Relaxed structures: amorphous SiO2/HfO2 with an oxide layer of 75% Bi and 25% B

Each slab has the added oxide between SiO2 below and HfO2 above. Learned potentials melted, quenched and relaxed it. DFT then relaxed only its middle, for up to 12 steps.

A slab (B2Bi6Hf24O108Si24), relaxed in r2SCAN:
164
Lattice="10.5 0 0 0 10.5 0 0 0 29" pbc="T T F"
O 4.412 6.795 5.064
O 7.144 5.593 5.165
O 6.762 8.245 5.203
O 9.366 8.758 5.212
O 7.743 0.365 5.398
O 1.712 7.989 5.394
O 9.973 4.476 5.646
O 1.966 5.513 5.6
Si 6.051 6.814 5.579
Si 2.872 6.86 5.784
Si 7.913 9.271 5.792
O 7.751 3.126 5.943
Si 8.308 4.665 5.969
Si 0.274 8.526 6.032
O 5.55 1.588 6.073
Si 7.18 1.645 6.273
Si 0.908 4.649 6.505
O 0.64 10.018 6.523
O 3.124 0.401 6.624
O 1.903 3.441 7.029
Si 4.538 0.977 7.191
O 5.881 6.712 7.191
O 10.245 7.582 7.231
O 8.402 5.485 7.366
O 3.268 7.054 7.362
O 7.734 9.245 7.441
Si 1.796 0.036 7.494
O 4.245 4.676 7.566
O 7.498 1.3 7.851
O 0.429 5.288 7.938
Si 4.544 6.226 7.949
Si 3.195 3.532 8.04
Si 9.655 6.299 8.016
O 5.365 10.351 8.042
O 4.045 2.17 8.149
O 1.057 1.199 8.389
Si 6.973 10.341 8.4
O 2.264 9.379 8.54
O 9.213 7.045 9.417
O 9.945 9.801 9.392
O 2.739 3.824 9.544
O 4.699 6.356 9.564
Si 0.28 0.672 9.688
O 7.024 10.063 9.955
Si 9.721 8.399 10.226
O 9.84 1.807 10.287
Bi 2.649 8.282 10.26
O 1.479 0.438 10.77
O 0.653 7.976 10.835
Si 4.935 5.915 11.146
O 8.333 3.597 11.165
O 6.42 5.338 11.344
O 8.677 8.837 11.413
Si 9.763 2.909 11.466
Bi 3.066 3.064 11.482
O 0.454 4.008 11.469
Si 7.421 9.886 11.511
O 3.822 4.971 11.791
O 4.699 7.332 11.919
O 4.96 1.879 12.005
O 7.486 0.88 12.171
Si 7.503 4.501 12.22
O 2.706 9.274 12.226
Si 1.628 10.439 12.306
O 6.322 9.21 12.457
Bi 0.099 5.755 12.76
Si 6.296 1.804 12.872
O 9.813 2.208 12.948
O 8.543 5.402 13.031
O 0.172 10.181 13.024
O 6.759 3.389 13.197
Si 5.428 8.074 13.179
O 1.875 1.29 13.251
Si 0.262 1.193 13.763
O 6.422 6.99 13.856
O 0.727 4.684 14.331
O 4.531 8.747 14.309
O 6.24 1.378 14.487
Bi 2.506 8.559 15.004
O 0.262 7.308 15.24
O 0.091 1.151 15.316
Si 6.892 6.551 15.347
O 6.875 4.971 15.55
O 2.939 6.544 15.509
B 9.558 7.862 15.522
Hf 6.069 3.179 15.641
O 8.416 7.076 15.609
Bi 7.047 10.017 15.743
O 4.213 3.461 15.832
O 9.389 9.203 15.753
Hf 1.188 5.448 16.123
O 5.947 7.295 16.443
O 1.546 3.631 16.633
O 3.978 0.775 16.673
O 8.219 0.794 16.945
Hf 10.161 0.177 17.017
O 3.027 8.666 17.039
Hf 3.016 2.52 17.175
Hf 4.085 6.77 17.332
O 6.479 2.566 17.412
O 5.791 9.928 17.479
O 10.284 5.65 17.596
B 4.56 0.079 17.653
O 1.269 1.284 17.762
O 2.387 5.852 18.012
O 0.515 9.034 18.032
O 5.285 5.392 18.178
Bi 7.976 6.429 18.43
O 8.039 8.635 18.509
Hf 7.668 1.836 18.843
O 9.318 2.905 18.926
O 3.781 3.057 18.897
O 4.113 10.399 18.949
O 4.254 7.861 19.049
Hf 2.496 9.075 18.977
O 9.474 0.398 19.128
Hf 0.783 5.651 19.299
Hf 6.005 8.99 19.418
Hf 0.45 1.956 19.499
Hf 5.004 4.319 19.694
Hf 9.864 8.902 19.662
O 9.571 6.889 19.753
O 6.764 3.511 19.924
O 1.326 3.754 19.927
O 1.469 0.03 20.039
O 6.865 0.247 19.968
O 6.703 7.171 20.039
O 1.579 7.465 19.966
O 0.262 1.927 21.6
O 5.508 1.929 21.624
O 0.261 5.426 21.6
O 5.507 5.428 21.623
O 0.261 8.927 21.6
O 5.507 8.927 21.624
O 2.79 1.921 21.809
O 8.035 1.93 21.808
O 2.789 5.423 21.806
O 8.034 5.427 21.808
O 2.79 8.923 21.809
O 8.033 8.928 21.81
Hf 1.676 0.172 22.088
Hf 6.92 0.179 22.105
Hf 1.675 3.672 22.085
Hf 6.92 3.678 22.106
Hf 1.675 7.173 22.085
Hf 6.92 7.177 22.105
Hf 4.255 1.921 23.207
Hf 9.512 1.927 23.188
Hf 4.254 5.422 23.205
Hf 9.512 5.426 23.187
Hf 4.256 8.922 23.207
Hf 9.511 8.926 23.188
O 0.303 0.177 23.555
O 3.107 0.172 23.628
O 5.551 0.176 23.579
O 8.364 0.18 23.622
O 0.306 3.674 23.556
O 3.108 3.672 23.623
O 5.551 3.675 23.581
O 8.366 3.679 23.624
O 0.305 7.177 23.554
O 3.107 7.171 23.623
O 5.551 7.173 23.58
O 8.366 7.176 23.622

A slab (B2Bi6Hf24O108Si24), relaxed in r2SCAN:
164
Lattice="10.5 0 0 0 10.5 0 0 0 29" pbc="T T F"
O 4.008 6.889 5.048
O 0.987 2.714 5.186
O 1.86 5.415 5.174
O 1.375 8.033 5.232
O 0.278 0.039 5.378
O 5.607 4.732 5.418
O 6.736 7.254 5.433
Si 2.464 6.873 5.644
O 9.162 8.438 5.586
Si 5.41 6.345 5.742
O 5.872 1.86 5.769
Si 0.933 4.253 5.807
O 9.908 4.815 5.913
Si 0.179 8.973 5.885
Si 1.073 1.298 6.037
O 6.916 9.828 6.031
Si 6.163 3.413 6.235
Si 7.649 8.38 6.223
O 2.594 0.757 6.258
O 7.766 3.491 6.254
Si 6.219 0.589 6.766
Si 8.824 4.387 7.053
O 1.383 4.031 7.337
O 5.21 6.527 7.34
O 2.664 7.051 7.264
O 4.829 0.07 7.462
O 0.377 8.959 7.483
O 0.527 1.597 7.567
Si 3.307 0.58 7.713
O 5.564 3.476 7.736
O 8.032 5.595 7.733
O 7.77 8.082 7.834
O 7.292 1.156 7.878
Si 3.836 6.4 8.191
O 3.392 2.081 8.336
Si 0.557 3.048 8.316
O 9.531 3.603 8.294
O 3.46 4.846 8.314
Si 4.21 3.451 8.6
O 2.446 10.055 8.676
Si 7.947 6.803 8.768
Si 1.033 9.324 8.912
Si 7.072 0.89 9.503
O 4.123 7.199 9.534
O 9.348 6.951 9.57
O 0.054 10.301 9.735
O 6.721 6.561 9.803
O 0.883 3.162 9.925
O 1.479 8.078 9.871
O 5.507 0.881 10.087
O 4.742 3.397 10.149
O 7.745 10.02 10.088
O 7.365 2.302 10.325
Si 5.359 6.981 10.552
Si 5.765 2.345 10.862
O 2.172 5.159 10.918
Si 0.849 4.252 11.216
Si 9.619 6.82 11.167
O 9.991 5.209 11.311
O 5.528 8.364 11.326
Bi 0.532 0.741 11.534
Si 1.68 8.178 11.497
O 4.861 5.808 11.554
Si 8.087 9.421 11.57
O 8.35 7.791 11.704
Si 3.268 5.721 11.987
O 0.287 7.525 12.016
O 1.83 9.689 12.02
O 2.86 7.287 12.145
O 9.273 10.293 12.21
B 5.606 9.104 12.45
O 5.659 2.447 12.454
O 1.052 3.433 12.587
O 6.828 9.74 12.632
O 3.287 4.792 13.28
O 4.6 9.286 13.332
Bi 5.84 1.265 14.277
Hf 2.124 3.413 14.393
Bi 5.545 5.214 14.535
O 1.184 1.652 14.739
Bi 9.29 9.85 14.808
Si 4.259 8.842 14.905
O 4.153 7.228 15.022
O 3.673 2.031 15.145
O 7.936 1.019 15.165
O 6.249 3.141 15.495
O 3.011 9.698 15.451
O 1 4.266 15.747
O 3.836 4.541 15.694
O 5.589 9.378 15.688
O 8.232 8.558 15.96
Hf 1.997 0.697 16.219
O 6.297 6.181 16.244
O 0.26 10.11 16.326
O 9.412 3.335 16.415
B 10.474 4.148 16.633
O 1.847 6.841 16.625
Hf 7.845 2.23 16.86
Hf 4.534 2.893 16.883
Hf 6.557 8.066 16.865
Hf 3.66 6.218 16.955
O 5.885 1.523 17.522
O 2.805 2.203 17.606
O 4.631 7.795 17.794
O 8.586 0.755 17.937
O 10.493 4.837 17.863
O 4.914 4.512 17.996
O 9.817 7.918 18.125
Hf 10.041 9.973 18.294
O 1.217 0.544 18.437
Hf 1.046 6.793 18.402
O 7.679 3.404 18.697
O 7.216 8.599 18.698
O 2.863 6.021 18.84
O 1.961 8.397 19.203
Hf 9.29 4.35 19.506
Bi 6.362 0.669 19.564
Hf 6.013 4.522 19.625
O 7.698 5.779 19.596
Bi 1.997 1.963 19.713
Hf 8.605 7.658 19.742
Hf 3.798 7.848 19.661
O 5.331 2.602 20.144
O 10.443 2.771 20.06
O 10.204 6.148 20.106
O 4.843 9.631 20.115
O 5.041 6.177 20.232
O 9.718 9.471 20.18
O 3.539 0.849 21.812
O 8.79 0.852 21.801
O 3.539 4.348 21.812
O 8.793 4.354 21.798
O 3.535 7.856 21.813
O 8.789 7.863 21.798
O 0.821 0.853 22.004
O 6.067 0.85 22.006
O 0.821 4.351 22
O 6.067 4.353 21.998
O 0.818 7.855 22.005
O 6.065 7.853 21.999
Hf 4.954 2.601 22.292
Hf 10.206 2.601 22.283
Hf 4.953 6.102 22.293
Hf 10.208 6.102 22.281
Hf 4.95 9.602 22.295
Hf 10.205 9.605 22.286
Hf 2.291 0.85 23.398
Hf 7.544 0.851 23.389
Hf 2.29 4.348 23.396
Hf 7.543 4.353 23.383
Hf 2.289 7.852 23.399
Hf 7.542 7.854 23.384
O 1.143 2.602 23.819
O 3.587 2.598 23.768
O 6.398 2.606 23.814
O 8.838 2.604 23.754
O 1.145 6.1 23.814
O 3.588 6.101 23.768
O 6.399 6.104 23.812
O 8.84 6.106 23.751
O 1.143 9.603 23.819
O 3.587 9.601 23.774
O 6.397 9.6 23.817
O 8.838 9.605 23.761

A slab (B2Bi6Hf24O108Si24), relaxed in r2SCAN:
164
Lattice="10.5 0 0 0 10.5 0 0 0 30" pbc="T T F"
O 7.545 0.778 5.497
O 10.329 0.141 5.614
O 1.851 8.677 5.725
O 4.796 1.503 5.841
O 2.401 5.958 5.943
O 2.276 0.732 5.991
O 6.737 3.185 6.009
Si 8.825 0.057 6.226
O 4.416 7.71 6.226
O 8.548 8.969 6.221
Si 6.364 1.635 6.254
Si 1.202 10.078 6.319
O 6.147 5.694 6.421
Si 2.773 7.508 6.379
O 2.776 3.269 6.501
Si 3.366 1.736 6.608
Si 2.027 4.667 6.911
O 0.393 4.509 6.957
Si 6.69 4.343 7.122
O 9.346 6.672 7.162
Si 5.548 6.995 7.183
Si 8.456 7.984 7.487
O 8.212 4.478 7.665
O 6.854 7.806 7.695
O 8.913 0.657 7.758
O 6.475 1.238 7.837
Si 9.656 5.201 7.773
O 0.888 9.844 7.909
O 2.497 7.604 7.978
O 3.584 1.217 8.124
O 5.593 3.934 8.264
O 2.55 5.073 8.399
O 4.798 6.534 8.543
Si 7.773 1.135 8.82
O 9.142 8.653 8.791
Si 3.217 6.475 8.889
Si 0.05 9.358 9.211
O 10.115 5.268 9.32
O 8.257 2.537 9.486
Si 3.934 1.187 9.659
Si 5.323 3.702 9.863
O 5.239 2.085 10.043
O 7.415 0.202 10.093
O 0.875 8.251 10.091
O 4.289 10.2 10.157
O 10.265 0.039 10.309
O 2.628 1.907 10.321
O 3.107 6.646 10.469
O 3.948 4.135 10.63
O 6.631 4.323 10.596
Si 7.882 3.321 10.869
Si 10.419 4.936 10.86
O 1.305 4.134 11.021
Si 2.654 3.282 11.188
O 9.179 4.073 11.445
Si 0.726 7.749 11.636
Si 7.281 0.63 11.668
O 10.489 6.312 11.693
Si 4.524 9.871 11.747
O 7.326 2.229 11.912
O 4.584 8.288 11.934
Si 10.14 10.397 11.938
Si 3.506 7.081 11.996
O 5.942 10.478 12.267
O 3.241 0.099 12.382
O 8.623 0.15 12.443
O 10.352 8.866 12.404
O 2.081 7.682 12.496
O 0.705 0.91 12.615
O 2.681 2.701 12.728
O 4.014 5.917 12.953
Si 2.253 1.151 13.072
O 2.333 0.868 14.669
O 4.013 9.594 14.74
Bi 4.468 5.628 15.041
O 7.147 1.411 15.102
B 3.04 10.33 15.298
O 4.905 2.335 15.421
Bi 7.662 9.86 15.414
B 6.267 2.408 15.489
O 3.055 7.108 15.723
O 5.74 7.185 15.664
O 6.882 3.563 15.947
Bi 1.009 6.104 16.051
Hf 4.438 8.487 16.415
Bi 8.828 2.856 16.471
O 2.48 4.645 16.515
O 9.814 4.789 16.635
O 2.792 10.109 16.633
O 9.289 10.336 16.58
Bi 3.266 2.431 16.74
O 6.054 9.799 16.756
O 0.965 6.348 18.197
O 4.226 6.331 18.343
O 4.346 1.039 18.392
O 0.916 1.081 18.387
O 7.766 1.087 18.387
O 4.108 3.601 18.351
O 8.26 3.595 18.392
Bi 6.212 5.154 18.47
O 8.1 6.278 18.473
O 4.318 8.953 18.469
O 0.862 9.057 18.494
O 7.896 9.053 18.621
Hf 9.623 10.311 18.613
O 0.947 3.805 18.663
Hf 2.64 5.072 18.817
Hf 9.732 5.07 18.805
Hf 2.535 10.325 18.773
Hf 6.177 10.307 18.798
Hf 0.855 2.376 20.046
Hf 4.388 2.396 20.049
Hf 7.873 2.377 20.029
Hf 4.373 7.624 20.028
Hf 0.893 7.75 20.029
Hf 7.967 7.65 20.022
O 9.608 1.263 20.143
O 6.141 6.577 20.115
O 2.631 1.286 20.246
O 6.105 1.264 20.284
O 6.155 3.796 20.315
O 2.574 6.539 20.257
O 9.792 6.53 20.254
O 2.638 9.089 20.447
O 2.753 3.848 20.5
O 9.608 3.813 20.498
O 6.067 9.062 20.456
O 9.675 9.069 20.453
O 0.895 2.68 22.144
O 4.396 2.68 22.141
O 7.899 2.682 22.139
O 0.888 7.932 22.136
O 4.397 7.93 22.136
O 7.907 7.932 22.136
O 0.894 5.206 22.332
O 4.395 5.205 22.333
O 7.896 5.208 22.328
O 0.895 10.459 22.331
O 4.397 10.455 22.332
O 7.898 10.459 22.328
Hf 2.643 4.091 22.626
Hf 6.146 4.092 22.623
Hf 9.644 4.089 22.624
Hf 2.644 9.345 22.62
Hf 6.149 9.343 22.618
Hf 9.646 9.34 22.622
Hf 0.895 1.425 23.726
Hf 4.397 1.427 23.723
Hf 7.898 1.425 23.722
Hf 0.893 6.679 23.721
Hf 4.396 6.678 23.72
Hf 7.898 6.678 23.719
O 2.646 0.279 24.147
O 6.147 0.278 24.146
O 9.646 0.275 24.149
O 2.646 2.72 24.099
O 6.148 2.72 24.094
O 9.642 2.717 24.098
O 2.644 5.531 24.148
O 6.146 5.53 24.147
O 9.643 5.526 24.148
O 2.642 7.971 24.088
O 6.149 7.97 24.088
O 9.647 7.969 24.099

A slab (B2Bi6Hf24O108Si24), relaxed in r2SCAN:
164
Lattice="10.5 0 0 0 10.5 0 0 0 29" pbc="T T F"
O 6.318 6.711 5.131
O 3.939 5.173 5.154
O 8.316 8.392 5.31
O 1.421 1.264 5.385
O 1.202 4.577 5.45
O 9.181 1.003 5.451
O 3.978 0.631 5.586
O 8.992 4.563 5.648
O 5.67 9.144 5.618
O 0.269 9.429 5.586
O 10.44 6.802 5.657
O 6.534 1.057 5.81
Si 5.37 5.598 5.823
Si 6.825 8.054 5.893
Si 0.126 0.5 5.969
O 6.305 4.277 5.979
Si 2.709 4.539 6.042
Si 9.786 8.22 6.016
Si 10.389 5.257 6.13
Si 5.329 0.082 6.26
Si 2.78 1.459 6.254
O 3.137 3.019 6.339
Si 7.97 1.132 6.533
Si 7.769 4.099 6.638
O 8.038 2.604 7.168
O 4.993 6.322 7.224
O 2.613 5.385 7.426
O 7.034 8.044 7.521
O 0.086 0.824 7.581
O 9.595 8.329 7.632
O 8.042 10.459 7.645
O 2.591 0.856 7.755
O 10.423 5.112 7.765
O 5.168 0.045 7.883
O 7.86 4.992 7.987
Si 8.206 8.943 8.21
Si 3.793 6.082 8.267
Si 1.27 0.757 8.682
Si 9.235 4.966 8.857
O 3.262 7.385 9.043
O 4.484 5.072 9.338
Si 5.145 0.151 9.507
O 1.027 2.02 9.647
O 1.291 9.926 9.585
O 9.467 3.615 9.687
O 6.714 0.297 9.79
O 8.306 8.769 9.769
O 9.12 6.032 10.09
O 4.621 9.269 10.197
O 4.514 1.433 10.329
O 9.059 1.246 10.422
Si 10.177 2.421 10.446
Si 3.713 7.957 10.503
Si 5.149 5.293 10.796
O 6.738 5.472 10.927
Si 7.6 0.867 10.978
Si 1.241 9.514 11.16
O 4.46 6.723 11.3
Si 8.714 8.769 11.305
O 2.422 8.418 11.368
Si 8.208 5.932 11.476
O 10.309 8.841 11.519
O 4.795 3.888 11.551
O 6.712 1.998 11.707
Si 5.07 2.261 11.676
O 7.927 10.07 11.94
O 0.113 2.619 11.987
O 8.091 7.483 12.018
O 1.472 0.309 12.089
O 8.768 5.098 12.71
Si 0.65 1.418 12.989
O 4.364 1.834 13.045
O 9.956 0.604 13.673
Bi 3.013 3.648 13.947
O 1.588 2.146 14.063
Bi 8.171 10.415 14.46
O 7.319 1.792 14.653
Bi 9.644 5.245 14.782
O 1.613 5.011 14.889
O 6.454 3.905 15.008
B 7.501 3.026 15.187
O 0.735 7.07 15.336
B 1.889 6.255 15.408
Bi 4.698 1.135 15.479
O 3.65 2.973 15.842
O 8.29 6.559 15.834
O 8.642 3.401 15.864
O 3.058 6.681 15.927
Bi 6.197 5.746 15.954
Bi 0.87 9.116 15.991
O 3.242 10.284 16.048
O 9.257 10.157 16.162
O 4.757 1.434 17.724
O 7.438 1.488 17.734
O 4.724 5.092 17.705
O 7.279 5.059 17.672
O 10.072 8.397 17.73
O 2.091 8.562 17.724
O 2.18 4.957 17.825
O 9.86 5.023 17.807
O 7.484 8.542 17.823
O 2.236 1.524 17.907
O 4.634 8.458 17.902
O 9.932 1.572 17.952
Hf 3.322 6.752 18.03
Hf 8.662 3.217 18.063
Hf 3.292 3.269 18.065
Hf 8.618 6.794 18.056
Hf 3.355 10.245 18.144
Hf 8.618 10.318 18.13
Hf 6.054 1.511 19.322
Hf 0.744 5.004 19.327
Hf 6.036 8.508 19.341
Hf 0.811 1.532 19.386
Hf 5.97 5.022 19.367
Hf 0.758 8.488 19.407
O 7.157 3.292 19.49
O 7.152 6.727 19.525
O 1.894 6.781 19.516
O 1.884 3.285 19.616
O 1.879 10.217 19.6
O 7.122 10.287 19.592
O 4.594 3.266 19.697
O 9.854 3.321 19.794
O 4.596 6.683 19.782
O 9.84 6.793 19.772
O 9.845 10.18 19.773
O 4.622 10.305 19.787
O 0.49 1.503 21.465
O 5.74 1.504 21.467
O 0.49 5.012 21.463
O 5.741 5.009 21.466
O 0.492 8.51 21.464
O 5.741 8.51 21.466
O 3.213 1.513 21.66
O 8.462 1.514 21.66
O 3.213 5.012 21.661
O 8.462 5.013 21.659
O 3.213 8.512 21.66
O 8.464 8.511 21.66
Hf 9.576 3.264 21.949
Hf 9.579 6.762 21.948
Hf 4.329 10.262 21.95
Hf 9.579 10.263 21.948
Hf 4.327 3.263 21.953
Hf 4.328 6.764 21.95
Hf 1.742 1.51 23.049
Hf 1.742 5.011 23.049
Hf 1.742 8.511 23.049
Hf 6.993 1.51 23.051
Hf 6.993 5.012 23.051
Hf 6.994 8.511 23.05
O 0.45 3.264 23.419
O 5.7 3.261 23.424
O 0.449 6.764 23.421
O 5.7 6.765 23.422
O 0.449 10.262 23.421
O 5.7 10.263 23.422
O 2.89 3.261 23.477
O 8.141 3.263 23.476
O 2.89 6.761 23.474
O 8.142 6.76 23.475
O 2.89 10.262 23.473
O 8.141 10.261 23.473

A slab (B2Bi6Hf24O108Si24), relaxed in r2SCAN:
164
Lattice="10.5 0 0 0 10.5 0 0 0 30" pbc="T T F"
O 1.486 5.811 5.467
O 2.027 2.975 5.723
O 1.448 0.438 5.761
O 0.643 8.482 5.824
O 9.312 0.175 6.142
O 3.98 1.221 6.139
O 10.128 4.132 6.22
Si 1.259 4.335 6.181
O 6.756 0.891 6.304
Si 1.515 7.2 6.376
O 5.111 9.277 6.385
Si 0.287 9.986 6.383
Si 2.407 1.551 6.457
O 3.102 7.544 6.59
Si 5.26 0.381 6.709
Si 8.188 0.898 7.116
Si 4.492 8.036 7.268
O 8.543 2.497 7.443
O 7.865 5.227 7.397
Si 9.067 4.085 7.476
O 5.612 6.841 7.464
O 1.867 4.511 7.684
O 0.76 6.857 7.783
O 0.387 9.993 8.006
O 2.063 1.444 8.087
O 5.217 0.581 8.31
Si 6.961 6.324 8.262
O 8.077 10.421 8.461
Si 0.943 5.465 8.604
O 10.018 4.666 8.727
O 7.754 7.709 8.695
O 4.125 8.691 8.725
Si 0.948 0.635 9.008
Si 7.736 9.17 9.398
Si 4.861 9.972 9.418
O 10.236 1.632 9.459
O 6.731 5.52 9.633
O 6.264 9.366 9.999
O 1.444 5.49 10.135
O 8.135 3.266 10.326
O 1.568 10.423 10.281
O 8.816 9.291 10.602
Si 9.504 2.427 10.694
O 4.22 0.065 10.759
Si 7.073 4.459 10.824
O 5.546 3.976 11.204
O 0.228 3.325 11.296
Si 1.347 4.499 11.444
O 2.169 8.224 11.598
O 8.986 1.271 11.748
O 4.142 6.27 11.745
Si 1.583 9.746 11.744
O 2.863 3.982 11.753
Si 9.058 10.161 11.985
Si 4.34 4.655 12.089
O 7.773 5.155 12.09
O 0.106 9.811 12.365
Si 4.176 10.32 12.373
Si 3.375 7.507 12.468
Bi 8.802 7.201 12.566
O 2.596 0.065 12.713
O 0.781 5.381 12.676
O 4.438 8.729 12.754
O 8.145 9.454 13.108
O 5.14 0.821 13.159
O 4.779 4.458 13.623
O 2.626 6.881 13.778
Si 1.099 6.331 13.971
O 10.424 7.425 13.976
O 7.535 6.949 14.161
Bi 7.162 4.396 14.46
Si 5.525 1.244 14.714
O 6.901 2.101 14.787
O 1.018 5.492 15.348
Bi 9.424 1.059 15.405
O 4.314 2.051 15.418
O 9.184 4.021 15.4
Hf 7.127 8.492 15.355
O 5.687 10.255 15.453
O 1.143 2.948 15.588
Bi 3.733 4.149 15.673
O 0.884 0.151 15.774
O 5.341 7.721 15.91
Si 0.174 4.22 15.998
O 8.595 9.696 15.967
O 5.856 4.77 16.229
O 2.498 8.436 16.156
Bi 0.447 8.678 16.617
Hf 4.096 9.311 16.615
O 7.607 7.152 16.927
Hf 1.594 1.623 17.092
O 9.996 1.621 17.393
O 3.186 0.348 17.611
O 0.225 4.309 17.603
O 3.713 5.751 17.561
Hf 5.556 6.452 17.597
O 3.057 3.078 17.753
Bi 6.78 2.931 17.921
B 8.471 7.444 17.994
O 9.707 6.834 18.207
O 4.702 8.376 18.231
O 0.176 9.645 18.561
O 8.032 4.567 18.756
O 8.155 8.424 18.84
O 7.942 1.387 19.018
O 5.314 1.514 19.043
O 5.492 4.457 18.959
O 1.427 1.538 19.148
Hf 3.422 4.439 19.148
Hf 10.043 4.843 19.393
Hf 9.926 1.14 19.453
Hf 3.379 1.161 19.561
O 6.102 6.738 19.649
O 1.624 5.323 19.726
Hf 9.892 8.327 19.941
O 1.31 7.641 19.997
B 2.108 6.601 20.089
O 9.79 3.055 20.221
Hf 5.128 8.441 20.191
Hf 6.972 5.031 20.421
Hf 6.634 1.149 20.524
O 3.536 2.956 20.545
O 3.464 6.575 20.469
O 8.893 6.258 20.613
O 6.492 9.703 20.556
O 3.711 9.979 20.564
O 9.247 10.133 20.66
O 6.914 3.114 20.835
O 10.372 1.269 22.24
O 5.129 4.762 22.25
O 10.374 4.766 22.244
O 10.377 8.263 22.245
O 5.125 1.26 22.252
O 5.13 8.254 22.255
O 2.599 1.255 22.436
O 7.845 1.27 22.444
O 2.599 4.754 22.438
O 7.847 4.771 22.449
O 2.603 8.253 22.443
O 7.847 8.266 22.447
Hf 3.715 3.006 22.73
Hf 8.96 3.019 22.729
Hf 3.717 6.503 22.733
Hf 8.963 6.518 22.733
Hf 3.715 10.006 22.735
Hf 8.96 10.018 22.727
Hf 1.125 1.257 23.824
Hf 6.377 1.264 23.838
Hf 1.126 4.755 23.828
Hf 6.376 4.765 23.84
Hf 1.127 8.255 23.829
Hf 6.378 8.262 23.842
O 5.082 3.014 24.207
O 10.333 3.014 24.2
O 5.079 6.506 24.215
O 10.331 6.513 24.206
O 5.079 10.012 24.213
O 10.329 10.018 24.198
O 2.274 3.003 24.251
O 7.525 3.016 24.26
O 2.272 6.502 24.252
O 7.524 6.518 24.266
O 2.27 10.005 24.252
O 7.522 10.016 24.257

A slab (B2Bi6Hf24O108Si24), relaxed in r2SCAN:
164
Lattice="10.5 0 0 0 10.5 0 0 0 30" pbc="T T F"
O 3.78 10.468 5.436
O 1.109 0.936 5.514
O 9.047 0.356 5.725
O 6.567 9.819 5.694
O 8.426 7.992 5.853
Si 2.573 0.771 6.195
Si 8.095 9.594 6.226
Si 10.237 1.318 6.349
O 10.096 2.97 6.36
O 6.473 6.124 6.351
Si 5.128 10.182 6.36
O 3.135 2.263 6.534
O 8.878 5.301 6.598
Si 7.968 6.648 6.708
O 5.051 3.951 6.879
O 5.435 1.147 7.042
O 4.681 8.892 7.245
Si 4.541 2.48 7.33
Si 9.962 4.317 7.322
Si 5.628 5.337 7.502
O 0.673 5.413 7.601
O 2.347 10.496 7.631
O 8.275 9.634 7.839
O 10.433 0.871 7.904
O 2.32 7.533 8.02
O 4.578 6.407 8.11
O 7.896 7.128 8.278
Si 3.906 7.888 8.259
Si 0.96 6.769 8.495
O 10.276 7.886 8.483
Si 1.273 0.52 8.735
O 6.603 4.826 8.701
O 9.624 3.639 8.769
Si 8.754 8.41 8.791
O 4.354 2.448 8.936
O 1.755 2.022 9.2
Si 3.027 2.755 9.849
O 4.269 8.315 9.791
O 1.263 9.999 9.976
O 2.719 4.348 10.07
O 1.206 6.448 10.087
Si 9.374 3.741 10.343
Si 6.636 4.951 10.314
O 8.528 8.758 10.323
O 8.219 4.842 10.718
O 8.968 2.268 10.839
O 5.908 6.316 10.752
Si 1.557 5.096 10.932
O 0.26 4.157 11.027
O 5.895 3.739 11.132
Si 5.089 7.674 11.101
O 3.189 2.226 11.342
Bi 2.164 8.847 11.63
O 6.253 8.645 11.678
Si 7.788 9.148 11.711
O 7.699 0.249 11.872
O 3.716 10.184 11.885
O 3.872 7.486 12.131
Si 8.516 1.593 12.233
Si 3.718 1.184 12.429
O 1.861 5.548 12.46
Si 5.976 3.113 12.626
O 5.187 1.731 12.835
O 8.663 8.456 12.876
O 7.531 2.728 12.952
O 9.681 1.297 13.259
O 2.735 1.194 13.709
O 5.496 4.268 13.671
O 10.292 4.49 13.761
O 2.314 3.518 13.936
Si 1.359 4.839 13.858
B 1.986 2.213 14.228
O 0.393 7.771 14.23
Si 9.308 8.183 14.363
Bi 8.446 4.755 14.599
B 5.266 4.401 15.039
Bi 4.62 7.422 14.979
O 1.02 1.922 15.093
O 8.494 6.971 15.062
O 1.591 5.714 15.207
O 9.325 9.572 15.181
Hf 9.63 1.077 15.262
O 2.719 8.06 15.398
O 4.484 5.397 15.526
Si 1.297 7.303 15.541
O 7.688 0.902 15.812
O 5.923 3.598 15.921
O 8.791 3.151 15.974
Bi 7.001 9.46 16.794
O 0.548 7.557 16.947
O 5.277 7.878 16.917
Hf 7.047 2.341 17.008
O 10.463 0.945 17.105
O 5.677 0.752 17.171
Bi 1.409 2.775 17.434
Bi 4.469 4.413 18.334
O 3.23 2.006 18.422
O 8.311 2.01 18.6
O 8.944 6.283 18.646
O 8.664 9.412 18.567
O 3.486 6.332 18.659
Hf 10.16 7.828 18.753
O 6.132 9.408 18.792
O 5.936 2.69 18.922
O 2.04 4.305 18.872
O 6.096 5.801 18.935
O 3.606 9.41 18.876
Hf 4.752 0.657 18.986
Hf 9.88 0.663 18.957
Hf 4.953 7.634 19.023
O 0.68 2.101 19.415
O 0.688 9.713 19.37
O 1.181 7.375 19.981
Hf 7.718 6.075 20.154
Hf 7.361 2.333 20.378
Hf 2.311 2.731 20.437
Hf 2.345 5.793 20.357
Hf 2.339 9.267 20.377
Hf 7.427 9.404 20.412
O 6.19 0.643 20.49
O 6.424 7.681 20.53
O 3.959 4.154 20.571
O 3.263 0.71 20.736
O 8.77 0.691 20.747
O 8.144 4.174 20.709
O 8.944 7.844 20.695
O 3.633 7.665 20.785
O 1.505 4.252 21.297
O 0.158 2.449 22.365
O 5.411 2.449 22.371
O 0.161 5.945 22.363
O 5.41 5.951 22.372
O 0.16 9.446 22.365
O 5.413 9.446 22.369
O 2.885 2.452 22.567
O 8.131 2.45 22.559
O 2.883 5.953 22.566
O 8.133 5.953 22.558
O 2.883 9.454 22.567
O 8.135 9.45 22.559
Hf 9.248 0.702 22.847
Hf 9.247 4.201 22.845
Hf 9.249 7.701 22.846
Hf 3.999 0.702 22.858
Hf 3.999 4.204 22.856
Hf 3.997 7.704 22.857
Hf 6.665 2.449 23.953
Hf 1.412 2.451 23.951
Hf 1.411 5.949 23.951
Hf 6.666 5.951 23.953
Hf 1.41 9.45 23.953
Hf 6.667 9.448 23.953
O 0.119 0.701 24.32
O 5.373 0.7 24.328
O 0.118 4.202 24.319
O 5.372 4.204 24.328
O 0.117 7.701 24.32
O 5.371 7.706 24.327
O 2.559 0.702 24.382
O 7.814 0.7 24.374
O 2.559 4.201 24.379
O 7.812 4.201 24.371
O 2.557 7.701 24.38
O 7.814 7.699 24.376
